Relaxed surfaces of Bi12CrIn3O28 (P1)

Miller indices refer to the conventional cell with roughly a = 10.1 Å, b = 7.8 Å, c = 10.1 Å, alpha = 112.7°, beta = 81.7°, gamma = 67.3°. A slab's termination, or an adsorbate's site, needn't be the most stable one. Unless it was free, the lattice is the bulk crystal's, which may come from another functional.

A (101) slab (24 Bi, 2 Cr, 6 In and 56 O atoms), relaxed in r2SCAN with the first 34 atoms held:
88
Lattice="7.8638 0 0 -0.1266 10.848 0 0 0 28.517" pbc="T T F"
O 2.37 9.498 11.218
O 5.521 9.665 11.186
Bi 7.432 0.091 11.403
In -0.019 5.45 11.372
Bi 3.502 5.674 11.467
In 3.926 0.161 11.621
O 1.647 6.837 11.792
O 6.425 6.932 11.805
O 5.656 1.329 11.94
O 2.429 1.797 11.906
Bi 6.063 3.027 13.145
O 0.182 4.455 13.288
O 3.897 7.143 13.262
Bi 2.113 8.429 13.313
Bi 5.81 8.16 13.423
O 0.171 9.517 13.449
O 7.818 1.785 13.586
O 3.51 3.988 13.553
O 3.626 10.166 13.606
Bi 1.749 2.902 13.652
O 2.249 1.241 14.886
O 5.113 1.153 14.865
O 6.15 6.651 14.904
O 1.476 7.002 15.031
Bi 0.348 10.833 15.232
In 0.006 5.423 15.293
Cr 4.014 10.775 15.336
Bi 4.196 5.316 15.373
O 1.446 3.862 15.577
O 2.186 9.561 15.646
O 6.154 4.136 15.693
O 5.018 9.536 15.684
O 3.798 0.511 16.93
Bi 1.676 7.937 16.975
O 0.652 4.76 7.18
O 6.327 6.632 7.248
O 1.077 7.293 7.188
O 1.955 9.892 7.514
Bi 0.284 0.26 7.637
O 5.375 1.49 7.561
Bi 4.496 5.367 7.743
Cr 0.059 6.138 7.698
O 1.923 1.595 7.753
In 3.714 0.326 7.855
O 6.178 4.261 8.252
O 4.169 9.305 8.725
Bi 2.055 8.498 9.181
Bi 5.624 2.619 9.333
O 3.804 3.818 9.265
O 0.134 6.306 9.373
O 0.01 9.745 9.376
O 4.154 6.621 9.47
O 7.376 1.478 9.563
Bi 5.84 8.233 9.565
O 3.91 1.269 9.81
Bi 2.044 2.642 9.808
O 1.77 4.445 11.006
O 6.35 3.806 11.076
O 7.82 1.718 16.993
Bi 5.743 2.485 17.017
O 3.858 3.901 17.032
O 7.75 9.042 17.036
Bi 2.056 2.534 17.197
O 0.221 6.32 17.288
O 3.421 6.869 17.342
Bi 6.003 7.803 17.457
O 6.324 3.875 18.617
O 2.126 9.115 18.765
O 5.451 9.358 18.908
O 1.548 3.818 19.043
In 3.697 10.68 19.079
O 5.269 1.397 19.199
In 7.799 5.361 19.237
Bi -0.031 10.777 19.167
Bi 3.523 5.548 19.299
O 6.308 6.856 19.398
O 2.062 1.028 19.569
O 1.632 6.445 19.799
Bi 5.949 2.918 20.429
O 7.55 1.559 20.748
O 3.935 7.069 20.742
O 0.044 9.407 20.71
Bi 1.572 2.713 20.868
Bi 5.584 8.425 20.892
O 4.131 3.596 20.973
Bi 2.032 8.33 20.969
O 3.739 9.767 20.98
O 7.475 4.204 21.082

A (103) slab (48 Bi, 4 Cr, 12 In and 112 O atoms), relaxed in r2SCAN with the first 76 atoms held:
176
Lattice="7.8638 0 0 -0.2856 26.2253 0 0 0 26.2067" pbc="T T F"
O 7.769 8.382 10.822
O 4.023 15.361 10.796
O 7.621 21.867 10.757
O 3.51 2.224 10.941
O 2.144 25.71 10.878
O 5.499 12.218 11.009
O 2.414 12.303 10.964
Bi 6.063 1.205 11.169
O 5.37 25.348 11.178
Bi 5.966 14.397 11.318
Bi 1.676 7.427 11.424
Bi 7.355 11.083 11.422
In 0.006 4.403 11.521
In 3.834 10.845 11.475
Bi 4.2 17.47 11.479
Bi 7.147 24.028 11.462
Bi 4.196 4.364 11.648
Bi 1.798 14.243 11.564
Cr 0.003 17.483 11.598
Bi 1.627 20.776 11.556
In 3.64 24.213 11.599
Bi 1.749 1.399 11.654
Bi 5.777 20.717 11.707
O 5.6 9.718 11.758
Bi 6.01 7.638 11.865
O -0.114 13.322 12.026
O 5.362 22.867 12.028
O 2.354 9.352 12.148
O 2.211 22.749 12.151
O 7.818 0.452 12.251
O 3.39 6.622 12.297
O 3.676 19.959 12.351
O 6.154 3.591 12.595
O 0.113 6.341 12.6
O 1.006 16.679 12.602
O 6.038 16.676 12.557
O 7.524 18.886 12.554
O 1.446 3.3 12.66
O 5.328 14.238 13.546
O 2.249 0.766 13.624
O 4.034 11.152 13.612
O 2.139 13.879 13.648
O 5.113 0.683 13.659
O 3.467 24.683 13.704
O 3.895 4.345 13.915
O 6.282 8.187 14.036
O 3.758 17.084 13.98
O 0.012 24.064 13.954
O 7.362 10.927 14.099
O 6.266 21.006 14.122
O 1.488 20.921 14.168
O 1.645 7.826 14.336
Bi 2.051 9.908 14.327
Bi 1.954 23.1 14.476
Bi 3.421 6.506 14.621
Bi 5.528 16.13 14.582
In -0.178 19.548 14.633
Bi 3.343 19.786 14.58
Bi 0.189 26.173 14.638
Bi 5.765 3.253 14.714
In 3.858 13.106 14.679
Bi 5.651 22.946 14.723
In 7.778 6.691 14.757
Bi 5.601 10.102 14.812
Bi 0.185 13.067 14.806
Cr 3.855 26.186 14.756
Bi 2.052 3.194 14.866
O 1.588 18.421 14.916
Bi 1.998 16.341 15.024
O 1.636 5.345 15.186
O 3.738 22.025 15.184
O 6.349 5.227 15.309
O 6.206 18.054 15.306
O 3.807 9.155 15.409
O 7.814 2.437 15.509
O 7.242 15.325 15.455
O 3.671 7.794 6.729
O 4.902 10.095 6.949
O 4.04 19.818 7.317
O 5.272 23.17 7.403
Cr 3.924 9.018 7.724
O 2.237 9.765 7.734
O 1.468 16.671 7.732
O 1.882 22.751 7.689
O 6.319 3.453 7.928
O 1.646 3.55 7.867
O 3.744 13.236 7.911
O 6.022 16.956 7.902
O 3.712 25.942 7.883
Bi 2.009 18.853 8.067
O 7.453 19.604 8.101
O 0.004 6.39 8.164
Bi 2.06 5.662 8.346
In 3.728 21.868 8.271
In 0.003 2.245 8.388
Bi 3.438 2.443 8.385
Bi 5.878 5.445 8.367
Bi 5.554 12.016 8.398
Bi 3.26 15.429 8.353
Bi 0.347 8.734 8.5
Bi 5.544 18.886 8.528
Bi 0.03 21.87 8.457
O 1.694 1.038 8.574
In 7.624 15.758 8.575
Bi 5.318 24.857 8.558
Bi 2.15 11.984 8.684
Bi 1.906 25.096 8.697
O 4.801 8.366 8.948
O 6.471 0.588 8.979
O 1.522 14.423 9.074
O 3.867 4.404 9.197
O 6.299 14.131 9.207
O 3.598 17.924 9.233
O 7.162 24.144 9.248
O 7.538 10.843 9.293
O 3.942 10.909 9.316
O 2.024 20.753 9.399
O 2.109 7.937 9.478
O 5.136 20.807 9.549
O 3.728 23.776 9.55
O 0.95 18.128 10.447
O 0.178 2.456 10.496
O 6.187 5.276 10.466
O 1.556 5.451 10.453
O 5.977 18.274 10.547
O 7.429 15.932 10.679
O 2.049 25.304 15.581
O 3.764 1.348 15.653
O 4.012 15.045 15.702
O 5.414 12.11 15.75
O 2.125 12.267 15.767
O 4.88 25.4 15.789
O 1.252 22.896 16.468
O -0.03 19.98 16.683
O 6.011 9.63 16.768
O 5.92 22.689 16.841
O 0.001 6.726 16.878
O 3.944 6.707 16.901
O 7.533 25.659 16.926
O -0.134 13.127 16.971
O 3.434 19.707 16.987
O 0.907 9.264 17.068
O 5.554 3.153 17.222
O 2.531 3.441 17.212
O 2.48 16.998 17.167
Bi 5.997 18.632 17.504
Bi 6.096 5.602 17.551
Bi 1.591 18.926 17.641
In 3.833 1.872 17.727
Bi 7.436 2.227 17.7
Bi 1.719 5.485 17.683
Bi 4.3 8.667 17.738
O 5.473 16.527 17.704
Bi 1.593 24.835 17.661
Bi 7.248 15.138 17.809
In 3.808 15.28 17.823
Bi 5.855 11.872 17.893
Bi 1.867 12.072 17.913
Bi 4.169 21.774 17.941
In -0.11 21.824 17.975
O 3.834 11.288 18.081
O 3.543 24.14 18.07
Bi 5.732 25 18.055
O -0.007 4.324 18.203
O -0.022 17.775 18.239
O 2.286 0.533 18.279
Cr 0.02 8.619 18.311
O 5.474 14.008 18.3
O 2.235 14.118 18.277
O 5.522 0.781 18.36
O 6.183 7.796 18.486
O 1.491 20.571 18.84
O 5.951 20.932 18.756
O 0.321 23.714 18.865
O 1.027 7.666 19.155
O 7.58 9.895 19.244
